Relaxed structures: Pm-3m VTc(110) on I4/mmm SnF4(001)

4 cells of VTc(110) on 3 of SnF4(001), with [001] along [110]; the film is strained by +1.5% and −4.3% in the plane and +0.6% along its normal. The learned potential PET-MAD placed the film on the substrate, for up to three pairs of terminations. DFT then relaxed up to 6 Å on each side of the interface, with the rest of the substrate held and the rest of the film rigid, and the same atoms of each slab alone.

The interface (60 F, 15 Sn, 24 Tc and 24 V atoms), relaxed in r2SCAN+rVV10:
123
Lattice="4.0647 4.0647 0 -8.1294 4.0647 0 0 0 44.8" pbc="T T F"
F -4.076 4.065 6.669
F -0.011 4.065 6.669
F 4.053 4.065 6.669
F -0.002 2.03 8.531
F -6.101 4.061 8.532
Sn -4.068 4.061 8.546
F -2.037 4.061 8.532
Sn -0.004 4.061 8.546
F 2.028 4.061 8.532
Sn 4.061 4.061 8.546
F -4.066 6.095 8.531
F -0.002 6.095 8.531
F -0.004 0.003 10.437
F -4.069 4.067 10.437
F -0.004 4.067 10.437
F -2.034 2.034 10.57
F 2.03 2.034 10.57
F -2.034 6.099 10.57
F -4.065 2.032 12.461
Sn -2.032 2.032 12.461
F 0 2.032 12.461
Sn 2.032 2.032 12.461
F -6.097 4.065 12.461
F -2.032 4.065 12.461
F 2.032 4.065 12.461
F -4.065 6.097 12.461
Sn -2.032 6.097 12.461
F 0 0 14.364
F -2.032 2.032 14.361
F 2.032 2.032 14.361
F -4.065 4.065 14.364
F 0 4.065 14.364
F -2.032 6.097 14.361
Sn 0 0 16.264
F -4.065 2.032 16.264
F 0 2.032 16.264
F -6.097 4.065 16.264
Sn -4.065 4.065 16.264
F -2.032 4.065 16.264
Sn 0 4.065 16.264
F 2.032 4.065 16.264
F -4.065 6.097 16.264
F 0 0 18.164
F -2.032 2.032 18.167
F 2.032 2.032 18.167
F -4.065 4.065 18.164
F 0 4.065 18.164
F -2.032 6.097 18.167
F -4.065 2.032 20.067
Sn -2.032 2.032 20.067
F 0 2.032 20.067
Sn 2.032 2.032 20.067
F -6.097 4.065 20.067
F -2.032 4.065 20.067
F 2.032 4.065 20.067
F -4.065 6.097 20.067
Sn -2.032 6.097 20.067
F -4.089 4.09 21.792
F -2.006 2.007 21.949
F -6.073 6.071 21.949
F -2.056 6.122 21.949
F 0.094 3.975 22.483
Sn -4.144 4.151 23.678
F -6.181 4.049 23.824
F -4.049 6.189 23.819
F -4.145 2.208 24.039
F -2.2 4.156 24.036
F 0.09 1.748 24.239
F 2.32 3.986 24.238
Sn 0.068 4.002 24.398
Sn -3.922 7.991 24.975
F -4.418 4.432 25.643
F -2.611 2.622 26.184
F -1.557 5.634 26.227
F 1.718 2.357 26.283
V -4.065 2.054 27.544
V 0.955 1.037 27.604
V 3.034 3.136 27.596
Tc 0.43 3.641 27.562
V -2.055 4.081 27.553
Tc -2.718 6.79 27.559
Tc -1.506 1.517 27.668
Tc -4.579 4.591 27.766
Tc -0.06 0.072 29.74
Tc 1.968 2.107 29.71
V -0.565 2.605 29.682
Tc -3.097 3.107 29.694
V -5.646 3.62 29.716
V 1.465 4.638 29.681
Tc -1.091 5.165 29.652
V -3.614 5.656 29.715
V 0.954 1.091 31.848
Tc -1.592 1.602 31.838
V -4.125 2.101 31.833
Tc 0.441 3.633 31.833
V -2.089 4.136 31.834
Tc -4.634 4.644 31.836
V 2.981 3.123 31.851
Tc -2.597 6.671 31.852
Tc -0.061 0.072 33.978
Tc 1.971 2.104 33.978
V -0.57 2.613 33.976
Tc -3.11 3.12 33.978
V -5.651 3.629 33.976
V 1.462 4.645 33.976
Tc -1.077 5.153 33.978
V -3.619 5.661 33.976
V 0.957 1.09 36.1
Tc -1.584 1.598 36.087
V -4.124 2.107 36.1
V 2.989 3.123 36.1
Tc 0.449 3.63 36.087
V -2.092 4.139 36.1
Tc -4.632 4.646 36.087
Tc -2.6 6.678 36.087
Tc -0.059 0.071 38.123
Tc 1.973 2.104 38.123
Tc -3.108 3.12 38.123
Tc -1.075 5.152 38.123
V -0.567 2.613 38.17
V -5.648 3.629 38.17
V 1.465 4.645 38.17
V -3.616 5.661 38.17

The strained slab of Pm-3m VTc(110) alone (24 Tc and 24 V atoms), relaxed in r2SCAN+rVV10:
48
Lattice="4.0647 4.0647 0 -8.1294 4.0647 0 0 0 24" pbc="T T F"
V 0.97 1.068 6.733
Tc -1.571 1.577 6.731
V -4.111 2.085 6.733
V 3.002 3.101 6.733
Tc 0.462 3.609 6.731
V -2.079 4.117 6.733
Tc -4.619 4.625 6.731
Tc -2.587 6.657 6.731
Tc -0.046 0.052 8.777
Tc 1.986 2.085 8.777
V -0.555 2.593 8.767
Tc -3.095 3.101 8.777
V -5.635 3.609 8.767
V 1.478 4.625 8.767
Tc -1.063 5.133 8.777
V -3.603 5.641 8.767
V 0.969 1.069 10.92
Tc -1.571 1.577 10.913
V -4.111 2.085 10.92
V 3.002 3.101 10.92
Tc 0.462 3.609 10.913
V -2.079 4.117 10.92
Tc -4.619 4.625 10.913
Tc -2.587 6.657 10.913
Tc -0.046 0.052 13.055
Tc 1.986 2.084 13.055
V -0.555 2.593 13.053
Tc -3.095 3.101 13.055
V -5.636 3.609 13.053
V 1.477 4.625 13.053
Tc -1.062 5.133 13.055
V -3.604 5.642 13.053
V 0.971 1.071 15.177
Tc -1.569 1.578 15.164
V -4.109 2.087 15.177
V 3.004 3.103 15.177
Tc 0.463 3.61 15.164
V -2.077 4.119 15.177
Tc -4.617 4.626 15.164
Tc -2.585 6.659 15.164
Tc -0.044 0.051 17.2
Tc 1.988 2.084 17.2
V -0.552 2.593 17.247
Tc -3.093 3.1 17.2
V -5.633 3.609 17.247
V 1.48 4.625 17.247
Tc -1.06 5.132 17.2
V -3.601 5.641 17.247
